Relaxed crystal structures

Ba2CoO4 (C2/m), relaxed in r2SCAN:
{"group": "C2/m", "cell": {"a": 12.424, "b": 5.805, "c": 7.547, "beta": 118.56}, "sites": [["Ba", "4i", 0.5398, 0, 0.2602], ["Ba", "4i", 0.841, 0, 0.2303], ["Co", "4i", 0.182, 0, 0.2234], ["O", "4i", 0.3486, 0, 0.3468], ["O", "4i", 0.1072, 0, 0.3769], ["O", "8j", 0.1388, 0.2498, 0.065]]}

Cs2Co2O5 (Cccm), relaxed in r2SCAN:
{"group": "Cccm", "cell": {"a": 7.836, "b": 15.671, "c": 5.985}, "sites": [["Cs", "8l", 0.16, 0.6136, 0], ["Co", "8l", 0.1266, 0.1545, 0], ["O", "4e", 0.25, 0.25, 0], ["O", "8h", 0, 0.1554, 0.25], ["O", "8l", 0.228, 0.4268, 0]]}

Rb2CoO3 (C2/m), relaxed in r2SCAN:
{"group": "C2/m", "cell": {"a": 12.141, "b": 5.836, "c": 6.611, "beta": 92.84}, "sites": [["Rb", "4i", 0.3691, 0, 0.6824], ["Rb", "4i", 0.0767, 0, 0.7457], ["Co", "4i", 0.2659, 0, 0.1641], ["O", "4i", 0.4004, 0, 0.2688], ["O", "4i", 0.163, 0, 0.3413], ["O", "4e", 0.25, 0.25, 0]]}

Cs2CoO3 (C2/m), relaxed in r2SCAN:
{"group": "C2/m", "cell": {"a": 13.021, "b": 5.988, "c": 6.814, "beta": 92.96}, "sites": [["Cs", "4i", 0.376, 0, 0.6884], ["Cs", "4i", 0.0803, 0, 0.7477], ["Co", "4i", 0.2646, 0, 0.1554], ["O", "4i", 0.3904, 0, 0.2573], ["O", "4i", 0.1685, 0, 0.3262], ["O", "4e", 0.25, 0.25, 0]]}

K2CoO3 (C2/m), relaxed in r2SCAN:
{"group": "C2/m", "cell": {"a": 11.538, "b": 5.695, "c": 6.427, "beta": 92.22}, "sites": [["K", "4i", 0.3651, 0, 0.6762], ["K", "4i", 0.0744, 0, 0.7438], ["Co", "4i", 0.2674, 0, 0.172], ["O", "4i", 0.4084, 0, 0.2769], ["O", "4i", 0.1594, 0, 0.3571], ["O", "4e", 0.25, 0.25, 0]]}
